Relaxed structures: Pnma LaAsTe(001) on P63/mmc WSe2(0001)

2 cells of LaAsTe(001) on 7 of WSe2(0001), with [1-10] along [5-4-10]; the film is strained by +4.3% and −4.3% in the plane and +0.4% along its normal. The learned potential PET-MAD placed the film on the substrate, for up to three pairs of terminations. DFT then relaxed up to 6 Å on each side of the interface, with the rest of the substrate held and the rest of the film rigid, and the same atoms of each slab alone.

The interface (20 As, 20 La, 56 Se, 20 Te and 28 W atoms), relaxed in r2SCAN+rVV10:
144
Lattice="-1.6497 8.5719 0 -6.5986 -5.7146 0 0 0 64" pbc="T T F"
Se -6.592 -1.912 6.865
Se -3.293 -1.912 6.865
Se -4.942 0.946 6.865
Se -1.643 0.946 6.865
Se -6.592 3.803 6.865
Se -3.293 3.803 6.865
Se -1.643 6.66 6.865
W -6.595 -3.817 8.528
W -4.945 -0.959 8.528
W -1.646 -0.959 8.528
W -6.595 1.898 8.528
W -3.296 1.898 8.528
W -4.945 4.755 8.528
W -1.646 4.755 8.528
Se -6.595 -1.912 10.189
Se -3.296 -1.912 10.189
Se -4.945 0.945 10.189
Se -1.646 0.945 10.189
Se -6.595 3.803 10.189
Se -3.296 3.803 10.189
Se -1.646 6.66 10.189
Se -6.599 -3.81 13.505
Se -4.949 -0.952 13.505
Se -1.65 -0.952 13.505
Se -6.599 1.905 13.505
Se -3.299 1.905 13.505
Se -4.949 4.762 13.505
Se -1.65 4.762 13.505
W -6.599 -1.905 15.171
W -3.299 -1.905 15.171
W -4.949 0.952 15.171
W -1.65 0.952 15.171
W -6.599 3.81 15.171
W -3.299 3.81 15.171
W -1.65 6.667 15.171
Se -6.599 -3.81 16.837
Se -4.949 -0.952 16.837
Se -1.65 -0.952 16.837
Se -6.599 1.905 16.837
Se -3.299 1.905 16.837
Se -4.949 4.762 16.837
Se -1.65 4.762 16.837
Se -6.599 -1.905 20.047
Se -3.299 -1.905 20.047
Se -4.949 0.952 20.047
Se -1.65 0.952 20.047
Se -6.599 3.81 20.047
Se -3.299 3.81 20.047
Se -1.65 6.667 20.047
W -6.599 -3.81 21.713
W -4.949 -0.952 21.713
W -1.65 -0.952 21.713
W -6.599 1.905 21.713
W -3.299 1.905 21.713
W -4.949 4.762 21.713
W -1.65 4.762 21.713
Se -6.599 -1.905 23.379
Se -3.299 -1.905 23.379
Se -4.949 0.952 23.379
Se -1.65 0.952 23.379
Se -6.599 3.81 23.379
Se -3.299 3.81 23.379
Se -1.65 6.667 23.379
Se -6.62 -3.784 26.635
Se -4.968 -0.936 26.648
Se -1.678 -0.936 26.642
Se -6.623 1.916 26.63
Se -3.331 1.938 26.638
Se -4.975 4.776 26.647
Se -1.684 4.781 26.641
W -6.633 -1.879 28.302
W -3.324 -1.896 28.316
W -4.971 0.973 28.303
W -1.68 0.984 28.286
W -6.63 3.814 28.305
W -3.325 3.834 28.324
W -1.669 6.681 28.308
Se -6.63 -3.782 29.971
Se -4.974 -0.933 29.985
Se -1.67 -0.912 29.957
Se -6.619 1.908 29.963
Se -3.323 1.921 29.987
Se -4.993 4.768 29.984
Se -1.673 4.786 29.993
Te -6.929 3.17 33.043
Te -3.62 6.004 33.006
La -1.828 0.584 33.101
La -5.125 -2.282 33.17
As -7.032 -0.063 34.054
As -3.733 2.788 34.063
As -4.461 0.34 34.896
As -1.172 3.194 34.894
La -2.993 5.281 36.142
Te -4.545 -2.92 36.219
Te -1.26 -0.049 36.185
La -6.294 2.418 36.151
La -3.838 -0.411 38.118
La -0.539 2.446 38.118
Te -7.052 -0.032 38.156
Te -3.752 2.826 38.156
As -6.942 3.254 39.336
As -3.643 6.111 39.336
As -4.554 -2.988 40.128
As -1.255 -0.13 40.128
Te -4.453 0.298 41.311
Te -1.154 3.156 41.311
La -7.664 0.68 41.354
La -4.365 3.537 41.354
La -5.191 -2.179 43.315
La -1.891 0.679 43.315
Te -6.927 3.157 43.358
Te -3.628 6.015 43.358
As -7.027 -0.126 44.54
As -3.727 2.731 44.54
As -4.475 0.395 45.332
As -1.175 3.252 45.332
Te -4.578 -2.887 46.512
Te -1.278 -0.03 46.512
La -6.316 2.446 46.553
La -3.017 5.303 46.553
La -3.838 -0.411 48.52
La -0.539 2.446 48.52
Te -7.052 -0.032 48.559
Te -3.752 2.826 48.559
As -6.942 3.254 49.738
As -3.643 6.111 49.738
As -4.554 -2.988 50.53
As -1.255 -0.13 50.53
Te -4.453 0.298 51.713
Te -1.154 3.156 51.713
La -7.664 0.68 51.756
La -4.365 3.537 51.756
Te -7.009 3.244 53.587
Te -3.71 6.102 53.587
La -5.231 -2.142 53.811
La -1.932 0.715 53.811
As -7.005 -0.097 55.016
As -3.706 2.76 55.016
As -4.488 0.379 55.868
As -1.188 3.236 55.868
La -6.471 2.617 56.56
La -3.172 5.474 56.56
Te -4.572 -2.915 57.14
Te -1.272 -0.058 57.14

The strained slab of Pnma LaAsTe(001) alone (20 As, 20 La and 20 Te atoms), relaxed in r2SCAN+rVV10:
60
Lattice="-1.6497 8.5719 0 -6.5986 -5.7146 0 0 0 38.4" pbc="T T F"
Te -6.884 3.116 7.082
Te -3.584 5.973 7.082
La -5.031 -2.368 7.558
La -1.732 0.489 7.558
As -7.017 -0.109 8.28
As -3.718 2.748 8.28
As -4.456 0.32 9.166
As -1.156 3.177 9.166
La -6.269 2.386 10.361
La -2.97 5.244 10.361
Te -4.497 -2.982 10.542
Te -1.198 -0.125 10.542
La -3.831 -0.426 12.383
Te -7.044 -0.046 12.422
La -0.531 2.431 12.383
Te -3.744 2.811 12.422
As -6.935 3.239 13.601
As -3.635 6.096 13.601
As -4.546 -3.002 14.393
As -1.247 -0.145 14.393
Te -4.445 0.284 15.576
La -7.656 0.665 15.619
Te -1.146 3.141 15.576
La -4.357 3.522 15.619
La -5.183 -2.193 17.581
La -1.884 0.664 17.581
Te -6.919 3.143 17.623
Te -3.62 6 17.623
As -7.019 -0.141 18.806
As -3.72 2.716 18.806
As -4.467 0.38 19.598
As -1.167 3.238 19.598
Te -4.57 -2.902 20.777
Te -1.27 -0.045 20.777
La -6.308 2.431 20.819
La -3.009 5.288 20.819
La -3.831 -0.426 22.785
Te -7.044 -0.046 22.824
La -0.531 2.431 22.785
Te -3.744 2.811 22.824
As -6.935 3.239 24.003
As -3.635 6.096 24.003
As -4.546 -3.002 24.795
As -1.247 -0.145 24.795
Te -4.445 0.284 25.978
La -7.656 0.665 26.021
Te -1.146 3.141 25.978
La -4.357 3.522 26.021
Te -7.001 3.23 27.852
Te -3.702 6.087 27.852
La -5.223 -2.157 28.076
La -1.924 0.7 28.076
As -6.997 -0.112 29.282
As -3.698 2.746 29.282
As -4.48 0.364 30.133
As -1.181 3.222 30.133
La -6.463 2.602 30.826
La -3.164 5.46 30.826
Te -4.564 -2.929 31.406
Te -1.264 -0.072 31.406
